Relaxed structures: C2/m Al2O3(100) on Pm-3m BaSnO3(100)

2 cells of Al2O3(100) on 2 of BaSnO3(100), with [010] along [011]; the film is strained by +4.0% and +0.4% in the plane and −2.4% along its normal. The learned potential PET-MAD placed the film on the substrate, for up to three pairs of terminations. DFT then relaxed up to 6 Å on each side of the interface, with the rest of the substrate held and the rest of the film rigid, and the same atoms of each slab alone.

The interface (32 Al, 10 Ba, 78 O and 10 Sn atoms), relaxed in r2SCAN+rVV10:
130
Lattice="4.1233 4.1233 0 -4.1233 4.1233 0 0 0 56" pbc="T T F"
O 2.059 2.06 7.435
O 2.059 6.183 7.435
Ba -4.122 4.122 7.559
Ba 0.001 4.122 7.559
O 0 2.06 9.495
O -2.061 4.122 9.496
O 2.062 4.122 9.496
Sn -2.063 6.183 9.474
O 0 6.183 9.495
Sn 2.061 6.183 9.474
O -2.063 2.062 11.545
O 2.061 2.062 11.545
Ba -0.003 4.12 11.574
Ba 4.121 4.12 11.574
Sn -2.062 2.062 13.608
O 0 2.062 13.608
Sn 2.062 2.062 13.608
O -2.062 4.123 13.608
O 2.062 4.123 13.608
O 0 6.185 13.608
Ba 0 0 15.67
O -2.062 2.062 15.67
O 2.062 2.062 15.67
Ba 0 4.123 15.67
Sn -2.062 2.062 17.731
O 0 2.062 17.731
Sn 2.062 2.062 17.731
O -2.062 4.123 17.731
O 2.062 4.123 17.731
O 0 6.185 17.731
Ba 0 0 19.793
O -2.062 2.062 19.793
O 2.062 2.062 19.793
Ba 0 4.123 19.793
Sn -2.052 2.053 21.849
O 0 2.062 21.79
Sn 2.053 2.071 21.849
O 2.062 4.124 21.79
O -2.061 4.124 21.917
O 0.001 6.186 21.917
Ba -0.002 0.004 23.937
O -1.93 1.931 23.907
O 1.931 2.194 23.908
Ba 0.004 4.121 23.936
O -2.06 4.125 25.739
O 0.001 6.186 25.74
Sn -2.103 2.106 25.921
Sn -2.018 6.144 25.923
O 0.002 2.059 26.227
O 2.068 4.125 26.227
O -2.043 2.047 28.009
O 2.046 2.082 28.018
O -0.185 0.188 28.201
Al -0.002 2.067 28.153
O 0.184 3.942 28.176
Al 2.06 4.128 28.153
Al -3.179 3.183 28.922
Al -0.938 5.065 28.915
O -2.045 4.112 29.873
O 0.015 6.172 29.873
O -0.016 2.083 30.037
O 2.044 4.143 30.037
Al -1.023 1.027 31.013
Al 1.033 3.094 31.016
Al -2.119 4.188 31.718
Al -0.06 6.247 31.718
O -4.005 4.01 31.775
O -1.95 6.078 31.784
O -2.164 2.167 31.868
O -0.108 4.235 31.867
O -1.994 4.064 33.612
O 0.068 6.125 33.612
O -0.155 2.216 33.72
O 1.907 4.277 33.72
Al 0.017 4.105 33.777
Al 2.079 6.166 33.777
Al 0.99 1.07 34.463
Al 3.052 3.131 34.463
O -2.06 6.183 35.436
O 0.001 8.244 35.436
O -2.123 2.128 35.619
O -0.062 4.189 35.619
Al -1.052 3.119 36.592
Al 1.009 5.18 36.592
Al -0.08 0.081 37.278
O 0.092 1.972 37.335
Al 1.981 2.142 37.278
O 2.154 4.033 37.335
O -2.188 4.25 37.444
O -0.127 6.311 37.444
O -4.072 4.08 39.178
O -2.01 6.142 39.178
Al -2.061 4.121 39.343
O -0.172 4.294 39.286
Al 0.001 6.183 39.343
O 1.89 6.356 39.286
Al 0.974 3.148 40.029
Al 3.035 5.21 40.029
O -0.016 2.076 41.002
O 2.046 4.138 41.002
O -2.14 4.206 41.185
O -0.079 6.268 41.185
Al -3.131 3.135 42.158
Al -1.069 5.197 42.158
Al -0.097 2.159 42.844
Al 1.964 4.221 42.844
O -1.986 1.988 42.901
O 0.075 4.05 42.901
O -0.144 0.143 43.01
O 1.918 2.205 43.01
O 0.028 2.038 44.739
O 2.089 4.099 44.739
O -2.271 4.336 44.821
O -0.21 6.397 44.821
Al -0.029 0.03 44.931
Al 2.033 2.092 44.931
Al -1.124 3.188 45.531
Al 0.937 5.249 45.531
O -2.129 2.131 46.49
O -0.067 4.192 46.49
O -0.099 0.099 46.799
O 1.962 2.16 46.799
Al 0.942 1.119 47.801
Al 3.004 3.181 47.801
Al -2.143 2.143 48.301
Al -0.082 4.205 48.301
O -2 4.061 48.54
O 0.062 6.123 48.54
O -0.233 2.294 48.559
O 1.829 4.356 48.559

The strained slab of C2/m Al2O3(100) alone (32 Al and 48 O atoms), relaxed in r2SCAN+rVV10:
80
Lattice="4.1233 4.1233 0 -4.1233 4.1233 0 0 0 33.6" pbc="T T F"
O -0.138 0.145 6.577
O -1.908 1.915 6.556
O 1.924 2.207 6.576
O 0.153 3.977 6.556
Al 0.005 2.064 6.811
Al 2.066 4.126 6.811
Al -3.082 3.089 7.312
Al -1.02 5.15 7.312
O -2.041 4.11 8.314
O 0.02 6.172 8.314
O -0.01 2.079 8.62
O 2.051 4.141 8.62
Al -1.014 1.022 9.582
Al 1.047 3.083 9.581
Al -2.109 4.178 10.181
Al -0.047 6.239 10.181
O -3.989 3.997 10.284
O -1.927 6.058 10.284
O -2.168 2.174 10.366
O -0.106 4.236 10.366
O -1.994 4.067 12.101
O 0.068 6.128 12.101
O -0.155 2.219 12.209
O 1.907 4.281 12.209
Al -2.045 2.046 12.266
Al 0.017 4.108 12.266
Al 0.99 1.073 12.952
Al 3.052 3.135 12.952
O 0.001 0.001 13.925
O 2.063 2.063 13.925
O -2.124 2.131 14.108
O -0.062 4.193 14.108
Al -1.052 3.122 15.081
Al 1.009 5.184 15.081
Al -0.081 0.084 15.767
O 0.092 1.975 15.824
Al 1.981 2.146 15.767
O 2.154 4.037 15.824
O -2.189 4.253 15.932
O -0.127 6.315 15.932
O -4.072 4.084 17.667
O -2.01 6.145 17.667
O -2.233 2.236 17.775
Al -2.061 4.125 17.832
O -0.172 4.297 17.775
Al 0.001 6.186 17.832
Al -1.088 1.09 18.518
Al 0.973 3.151 18.518
O -0.016 2.079 19.491
O 2.046 4.141 19.491
O -2.14 4.209 19.674
O -0.079 6.271 19.674
Al -3.131 3.139 20.647
Al -1.069 5.2 20.647
Al -0.097 2.162 21.333
Al 1.964 4.224 21.333
O -1.986 1.992 21.39
O 0.075 4.053 21.39
O -0.144 0.147 21.498
O 1.918 2.208 21.498
O 0.028 2.041 23.227
O 2.089 4.103 23.227
O -2.271 4.339 23.31
O -0.21 6.401 23.31
Al -0.029 0.034 23.421
Al 2.033 2.095 23.421
Al -1.124 3.191 24.02
Al 0.937 5.253 24.02
O -2.129 2.134 24.979
O -0.067 4.196 24.979
O -0.099 0.102 25.288
O 1.962 2.164 25.288
Al 0.942 1.122 26.29
Al 3.004 3.184 26.29
Al -2.143 2.147 26.79
Al -0.082 4.208 26.79
O -0.233 2.297 27.048
O -2 4.065 27.029
O 1.829 4.359 27.048
O 0.062 6.127 27.029

The interface (32 Al, 10 Ba, 78 O and 10 Sn atoms), relaxed in r2SCAN+rVV10:
130
Lattice="4.1233 4.1233 0 -4.1233 4.1233 0 0 0 56" pbc="T T F"
O -0.001 2.059 7.327
Sn 2.06 2.06 7.345
O -2.059 4.122 7.327
O 2.064 4.122 7.327
O -0.001 6.182 7.327
Sn 2.06 6.184 7.345
Ba -0.002 4.12 9.318
Ba -0.002 8.243 9.318
O -2.062 6.184 9.371
O 2.062 6.184 9.371
O 0.001 2.061 11.428
O -2.059 4.122 11.428
O 2.064 4.122 11.428
Sn -2.061 6.183 11.433
O 0.001 6.184 11.428
Sn 2.062 6.183 11.433
Ba 0 0 13.488
O -2.062 2.062 13.488
O 2.062 2.062 13.488
Ba 0 4.123 13.488
Sn -2.062 2.062 15.55
O 0 2.062 15.55
Sn 2.062 2.062 15.55
O -2.062 4.123 15.55
O 2.062 4.123 15.55
O 0 6.185 15.55
Ba 0 0 17.611
O -2.062 2.062 17.611
O 2.062 2.062 17.611
Ba 0 4.123 17.611
Sn -2.062 2.062 19.673
O 0 2.062 19.673
Sn 2.062 2.062 19.673
O -2.062 4.123 19.673
O 2.062 4.123 19.673
O 0 6.185 19.673
Ba 0 0 21.723
O -2.062 2.063 21.721
Ba 0 4.123 21.703
O -2.061 6.183 21.746
O -0.028 2.057 23.775
Sn 2.061 2.061 23.801
O -2.064 4.095 23.78
O 2.062 4.15 23.772
O 0.027 6.188 23.777
Sn 2.061 6.184 23.817
Ba 0 4.122 25.637
O 2.059 2.067 25.766
Ba -0.001 8.244 25.785
O 2.063 6.177 26.029
Al 2.056 6.183 28.001
O -0.104 2.215 28.148
O -1.911 4.021 28.128
O 1.899 4.219 28.149
O 0.094 6.025 28.128
Al -0.008 4.123 28.552
Al -3.079 5.163 28.953
Al -1.048 7.194 28.952
O 0.008 8.23 29.907
O -2.052 6.167 29.956
O 2.04 6.198 30.119
O -0.026 4.14 30.286
Al -1.067 3.043 31.16
Al 1.072 5.181 31.16
Al 1.995 2.119 31.812
Al 4.068 4.17 31.792
O 0.112 1.925 31.884
O 2.189 4.003 31.884
O -2.189 4.222 31.972
O -0.109 6.301 31.972
O -2.006 6.123 33.712
O 0.055 8.184 33.712
O -0.167 4.275 33.819
O 1.894 6.337 33.819
Al -2.057 4.102 33.877
Al 0.005 6.164 33.877
Al 0.978 3.129 34.563
Al 3.039 5.19 34.563
O -0.011 2.057 35.535
O 2.05 4.119 35.535
O -2.136 4.187 35.718
O -0.074 6.248 35.718
Al -1.065 5.178 36.692
Al 0.997 7.239 36.692
Al -0.093 2.14 37.378
O 0.08 4.031 37.435
Al 1.969 4.201 37.378
O 2.141 6.092 37.435
O 1.922 2.186 37.543
O 3.984 4.247 37.543
O 0.039 2.016 39.278
O 2.1 4.078 39.278
Al 2.05 2.057 39.443
Al 4.111 4.119 39.443
O -2.246 4.292 39.386
O -0.184 6.353 39.386
Al -1.101 3.145 40.129
Al 0.961 5.207 40.129
O -0.028 4.135 41.101
O 2.034 6.197 41.101
O 1.97 2.142 41.284
O 4.032 4.204 41.284
Al 0.98 1.071 42.258
Al 3.042 3.133 42.258
Al -0.11 4.218 42.944
Al 1.952 6.28 42.944
O -1.999 4.047 43.001
O 0.063 6.109 43.001
O -0.156 2.202 43.109
O 1.906 4.264 43.109
O 0.015 4.097 44.838
O 2.077 6.159 44.838
O 1.839 2.271 44.92
O 3.901 4.333 44.92
Al -0.041 2.09 45.031
Al 2.02 4.151 45.031
Al -1.137 5.247 45.63
Al 0.925 7.308 45.63
O -2.141 4.19 46.589
O -0.08 6.251 46.589
O -0.112 2.158 46.898
O 1.95 4.219 46.898
Al 0.93 3.178 47.9
Al 2.991 5.24 47.9
Al -2.156 4.202 48.4
Al -0.094 6.264 48.4
O -2.013 6.121 48.64
O 0.049 8.182 48.64
O -0.245 4.353 48.659
O 1.816 6.415 48.659
